Relaxed structures from a DFT study of C on Al's site next to N on O's site in Al2O3 (R-3c)

They can include metastable forms and reference structures, such as a clean host or a free molecule. Learned potentials proposed many of the starting structures, and made any amorphous part.

A periodic cell (Al75CNO113), relaxed in r2SCAN:
190
Lattice="4.7594 10.9914 -4.332 7.1392 -9.6175 -4.332 -11.8986 -1.3739 -4.332" pbc="T T T"
O -0.726 -1.481 -11.927
O 1.656 0.105 -11.895
O -0.936 1.37 -11.901
Al -0.006 -0.002 -11.056
Al -0.008 -2.749 -10.586
Al -2.387 1.371 -10.574
Al 2.38 1.373 -10.55
O -3.834 -4.137 -9.753
O 3.103 -2.866 -9.754
O 0.722 -1.271 -9.753
O 5.5 -1.269 -9.751
O -1.468 -0.01 -9.752
O 3.309 -0.007 -9.753
O 0.721 1.257 -9.753
O 5.499 1.258 -9.754
O -1.655 2.866 -9.752
O 3.11 2.866 -9.753
O 0.92 4.129 -9.751
O -1.642 -5.38 -9.739
O 0.919 -4.121 -9.749
O -1.659 -2.858 -9.746
O -4.051 -1.271 -9.737
O -4.045 1.258 -9.74
O -3.836 4.127 -9.747
O -1.647 5.385 -9.747
Al -4.754 -5.51 -8.91
Al 0.005 -5.483 -8.889
Al -2.39 -1.367 -8.907
Al 2.376 -1.368 -8.904
Al 7.136 -1.39 -8.905
Al 0.008 2.746 -8.903
Al 4.756 2.739 -8.906
Al -4.768 2.754 -8.912
Al -2.37 6.849 -8.882
Al -4.765 -8.254 -8.404
Al -2.381 -4.118 -8.422
Al 2.385 -4.121 -8.422
Al -4.797 0 -8.423
Al 0.011 0.008 -8.405
Al 4.747 0.002 -8.405
Al 9.508 -0.007 -8.415
Al -2.379 4.113 -8.422
Al 2.384 4.106 -8.402
Al -4.745 8.246 -8.39
O -0.918 -9.617 -7.563
O -3.113 -8.356 -7.564
O -5.488 -6.758 -7.586
O -0.726 -6.746 -7.566
O -3.302 -5.497 -7.587
O 1.46 -5.491 -7.577
O 4.04 -4.251 -7.586
O -5.488 -4.227 -7.582
O -0.731 -4.223 -7.575
O 6.427 -2.659 -7.583
O -3.125 -2.634 -7.584
O 1.646 -2.648 -7.576
O -0.931 -1.369 -7.573
O 3.855 -1.421 -7.629
O 8.602 -1.39 -7.581
O -5.773 -1.334 -7.567
O -3.138 -0.117 -7.583
O 1.657 -0.128 -7.603
O 6.409 -0.124 -7.573
O -5.527 1.481 -7.577
O -0.779 1.491 -7.632
O 4.043 1.493 -7.606
O 8.779 1.478 -7.573
O -3.323 2.744 -7.586
O 1.443 2.749 -7.602
O 6.231 2.748 -7.579
O -5.492 4.015 -7.581
O -0.737 4.017 -7.576
O 4.066 4.048 -7.635
O 8.782 4.012 -7.578
O -7.87 5.611 -7.584
O -3.106 5.601 -7.578
O 1.663 5.61 -7.573
O -5.682 6.874 -7.59
O -0.91 6.862 -7.573
O -3.097 8.124 -7.571
Al 4.766 -2.762 -6.754
Al -2.392 1.371 -6.754
Al -7.136 -6.869 -6.737
Al -2.381 -6.864 -6.723
Al 2.379 -6.872 -6.738
Al 9.52 -2.769 -6.743
Al -4.768 -2.745 -6.743
Al 0 -2.738 -6.735
Al -7.142 1.434 -6.689
Al 7.129 1.367 -6.735
Al -4.761 5.497 -6.738
Al 0.013 5.485 -6.731
Al 4.764 5.503 -6.75
Al -2.372 9.613 -6.722
Al 2.382 1.374 -6.569
Al 2.384 -9.626 -6.253
Al -4.755 -5.492 -6.253
Al 4.761 -5.505 -6.258
Al -2.39 -1.372 -6.26
Al 2.389 -1.374 -6.284
Al 7.14 -1.387 -6.258
Al -0.004 2.739 -6.281
Al -4.758 2.755 -6.257
Al 4.759 2.758 -6.288
Al 7.146 6.871 -6.258
Al 0.002 -5.489 -6.243
Al -7.117 -1.427 -6.203
Al -9.501 2.756 -6.237
Al -2.373 6.862 -6.24
Al 2.392 6.861 -6.249
O 3.16 0.035 -5.533
O 0.825 1.355 -5.546
O 3.157 2.717 -5.55
O 3.108 -8.137 -5.416
O 0.932 -6.871 -5.422
O 5.677 -6.884 -5.411
O -1.652 -5.595 -5.419
O 3.114 -5.609 -5.415
O 7.876 -5.635 -5.423
O -8.778 -4.007 -5.405
O -4.022 -4.007 -5.413
O 0.733 -3.995 -5.408
O 5.498 -4.026 -5.418
O -6.209 -2.773 -5.402
O 3.314 -2.762 -5.423
O -1.454 -2.728 -5.405
O -8.761 -1.483 -5.375
O -4.05 -1.485 -5.428
O 0.747 -1.457 -5.385
O 5.497 -1.507 -5.415
O -6.442 0.11 -5.442
O -1.679 0.11 -5.418
O -8.589 1.397 -5.357
O -3.858 1.37 -5.419
O 5.65 1.375 -5.388
O -6.405 2.644 -5.398
O -1.67 2.63 -5.423
O -4.031 4.232 -5.415
O 0.741 4.204 -5.388
O 5.503 4.252 -5.431
O -1.447 5.485 -5.41
O 3.315 5.5 -5.408
O 0.745 6.745 -5.407
O 5.498 6.779 -5.42
O 3.121 8.366 -5.426
O 0.921 9.605 -5.414
Al 4.679 -0.028 -4.656
Al 0.006 0.084 -4.657
Al 4.74 -8.24 -4.552
Al -2.365 -4.12 -4.57
Al 2.39 -4.116 -4.581
Al -4.772 -0.001 -4.578
Al 2.437 4.02 -4.61
Al -2.376 4.112 -4.578
Al 4.768 8.254 -4.578
Al -9.52 0.004 -4.51
Al 2.373 -6.864 -4.091
Al -4.748 -2.757 -4.084
Al 4.766 -2.751 -4.102
Al 0.02 -2.716 -4.089
Al -7.148 1.384 -4.055
Al -2.389 1.368 -4.1
Al 0.026 5.462 -4.09
Al 4.758 5.503 -4.103
O 1.66 -5.36 -3.256
O -3.095 -2.85 -3.252
O -5.491 -1.265 -3.262
O -3.299 -0.01 -3.252
O -5.489 1.256 -3.256
O -0.909 -4.097 -3.248
O 3.845 -4.113 -3.245
O 1.672 -2.815 -3.246
O -0.646 -1.207 -3.233
O 4.033 -1.242 -3.241
O 1.704 0.255 -3.184
O -0.727 1.236 -3.241
O 3.715 1.341 -3.197
C 2.357 1.446 -3.212
N 1.746 2.583 -3.181
O -3.109 2.847 -3.248
O -0.91 4.094 -3.247
O 3.858 4.13 -3.236
O 1.662 5.313 -3.233
Al -2.37 -1.374 -2.41
Al 2.432 -1.386 -2.362
Al -0.022 2.716 -2.395
Al -0.061 0.015 -1.866
O 0.944 -1.34 -1.11
O -1.68 -0.111 -1.068
O 0.707 1.451 -1.022

A periodic cell (Al75CNO113, charge -2), relaxed in r2SCAN:
190
Lattice="4.7594 10.9914 -4.332 7.1392 -9.6175 -4.332 -11.8986 -1.3739 -4.332" pbc="T T T"
O -0.742 -1.493 -11.899
O 1.647 0.111 -11.914
O -0.931 1.373 -11.906
Al -0.002 -0.007 -11.066
Al 0.001 -2.75 -10.584
Al -2.379 1.374 -10.58
Al 2.38 1.371 -10.597
O 3.102 -2.865 -9.757
O -4.021 -1.264 -9.751
O 0.726 -1.269 -9.757
O 5.491 -1.265 -9.755
O -1.46 -0.006 -9.755
O 3.304 -0.002 -9.765
O 0.726 1.261 -9.769
O 5.49 1.263 -9.755
O -1.651 2.874 -9.762
O 3.107 2.863 -9.767
O -3.836 4.129 -9.75
O 0.918 4.126 -9.761
O -1.646 -5.376 -9.74
O -3.839 -4.121 -9.744
O 0.918 -4.127 -9.746
O -1.651 -2.861 -9.744
O -4.021 1.264 -9.746
O -1.653 5.393 -9.748
Al -4.768 -5.491 -8.9
Al 0.007 -5.5 -8.9
Al -2.378 -1.368 -8.896
Al 2.377 -1.364 -8.907
Al 7.127 -1.379 -8.895
Al -4.751 2.743 -8.908
Al 0.009 2.744 -8.916
Al 4.752 2.744 -8.913
Al -2.385 6.879 -8.908
Al -4.756 -8.248 -8.401
Al -2.374 -4.119 -8.419
Al 2.38 -4.119 -8.425
Al -4.787 -0.027 -8.408
Al 0.013 0.011 -8.409
Al 4.74 0.01 -8.408
Al 9.513 -0.003 -8.417
Al -2.378 4.127 -8.429
Al 2.384 4.103 -8.414
Al -4.772 8.241 -8.436
O -0.781 1.502 -7.654
O 4.073 4.057 -7.657
O -0.925 -9.619 -7.583
O -3.108 -8.353 -7.583
O -5.492 -6.76 -7.577
O -0.724 -6.759 -7.586
O -3.299 -5.495 -7.585
O 1.463 -5.497 -7.585
O -5.485 -4.242 -7.578
O -0.723 -4.235 -7.583
O 4.028 -4.236 -7.583
O 1.644 -2.651 -7.589
O -3.089 -2.646 -7.574
O 6.414 -2.646 -7.579
O -5.602 -1.42 -7.563
O -0.919 -1.371 -7.582
O 3.849 -1.417 -7.644
O 8.59 -1.374 -7.576
O -3.111 -0.116 -7.58
O 1.655 -0.126 -7.615
O 6.406 -0.115 -7.581
O -5.455 1.505 -7.577
O 4.043 1.504 -7.612
O 8.783 1.484 -7.578
O -3.295 2.759 -7.584
O 1.437 2.754 -7.616
O 6.237 2.751 -7.589
O -5.485 4.018 -7.583
O -0.737 4.029 -7.587
O 8.786 4.013 -7.581
O -7.869 5.601 -7.576
O -3.109 5.607 -7.582
O 1.654 5.601 -7.58
O -5.683 6.861 -7.568
O -0.924 6.866 -7.578
O -3.113 8.13 -7.583
Al -7.122 1.368 -6.756
Al 4.767 5.505 -6.756
Al -7.145 -6.862 -6.744
Al -2.377 -6.869 -6.738
Al 2.381 -6.871 -6.741
Al -4.738 -2.758 -6.737
Al 0.003 -2.745 -6.73
Al 4.756 -2.734 -6.739
Al 9.512 -2.74 -6.741
Al -2.377 1.369 -6.747
Al 7.134 1.371 -6.726
Al -4.759 5.496 -6.739
Al 0.002 5.497 -6.735
Al -2.383 9.615 -6.738
Al 2.377 1.38 -6.554
Al 2.372 -9.615 -6.253
Al -4.763 -5.497 -6.258
Al 0.001 -5.496 -6.254
Al 4.739 -5.476 -6.258
Al 2.377 -1.369 -6.281
Al -7.103 -1.348 -6.274
Al -4.753 2.745 -6.261
Al -0.016 2.752 -6.298
Al 4.779 2.756 -6.295
Al -2.382 6.87 -6.255
Al 2.378 6.876 -6.26
Al 7.14 6.884 -6.261
Al -2.366 -1.364 -6.24
Al 7.117 -1.367 -6.235
Al -9.515 2.778 -6.237
O 3.157 0.041 -5.567
O 0.786 1.348 -5.594
O 3.152 2.791 -5.609
O 3.111 -8.132 -5.412
O 0.931 -6.873 -5.43
O 5.651 -6.858 -5.397
O -1.656 -5.604 -5.43
O 3.104 -5.604 -5.416
O 7.857 -5.603 -5.396
O -8.789 -4.01 -5.413
O -4.028 -4.018 -5.414
O 0.726 -4.02 -5.415
O 5.488 -4.009 -5.416
O -1.464 -2.759 -5.422
O 3.296 -2.76 -5.431
O -6.211 -2.749 -5.406
O -8.792 -1.485 -5.418
O -4.011 -1.493 -5.39
O 0.721 -1.504 -5.423
O 5.476 -1.477 -5.41
O -6.381 0.118 -5.355
O -1.648 0.115 -5.409
O -8.597 1.386 -5.41
O -3.836 1.374 -5.413
O 5.694 1.384 -5.423
O -6.406 2.643 -5.42
O -1.666 2.65 -5.431
O -4.032 4.233 -5.416
O 0.729 4.234 -5.412
O 5.508 4.248 -5.429
O -1.46 5.495 -5.41
O 3.317 5.526 -5.425
O 0.729 6.755 -5.41
O 5.492 6.762 -5.414
O 3.091 8.345 -5.393
O 0.909 9.614 -5.409
Al 2.437 4.107 -4.659
Al 4.751 -8.252 -4.562
Al -2.375 -4.127 -4.573
Al 2.375 -4.11 -4.572
Al -9.525 -0.006 -4.597
Al -4.747 -0.002 -4.56
Al 0.108 0.057 -4.574
Al 4.607 0.093 -4.564
Al -2.382 4.115 -4.575
Al 4.749 8.233 -4.56
Al 2.379 -6.866 -4.095
Al -4.767 -2.75 -4.09
Al -0.01 -2.714 -4.08
Al 4.759 -2.709 -4.1
Al -7.133 1.363 -4.096
Al -2.368 1.357 -4.105
Al 0.012 5.481 -4.085
Al 4.77 5.495 -4.099
C 2.104 1.85 -3.725
O 1.662 -5.383 -3.253
O -0.925 -4.115 -3.254
O 3.846 -4.112 -3.255
O 4.022 -1.258 -3.252
O -3.111 2.856 -3.252
O 3.841 4.127 -3.26
O -3.131 -2.877 -3.237
O 1.649 -2.879 -3.245
O -5.487 -1.27 -3.237
O -0.823 -1.311 -3.238
O 1.292 -0.176 -3.183
O -3.317 0.003 -3.24
O 4.268 1.249 -3.184
O -5.487 1.269 -3.236
O -0.763 1.263 -3.234
N 1.607 2.832 -3.205
O -0.932 4.118 -3.238
O 1.659 5.381 -3.244
Al -2.412 -1.384 -2.403
Al 2.373 -1.344 -2.433
Al -0.097 2.72 -2.345
Al -0.018 -0.06 -1.933
O -1.668 -0.119 -1.068
O 0.691 1.475 -1.058
O 0.903 -1.401 -1.023
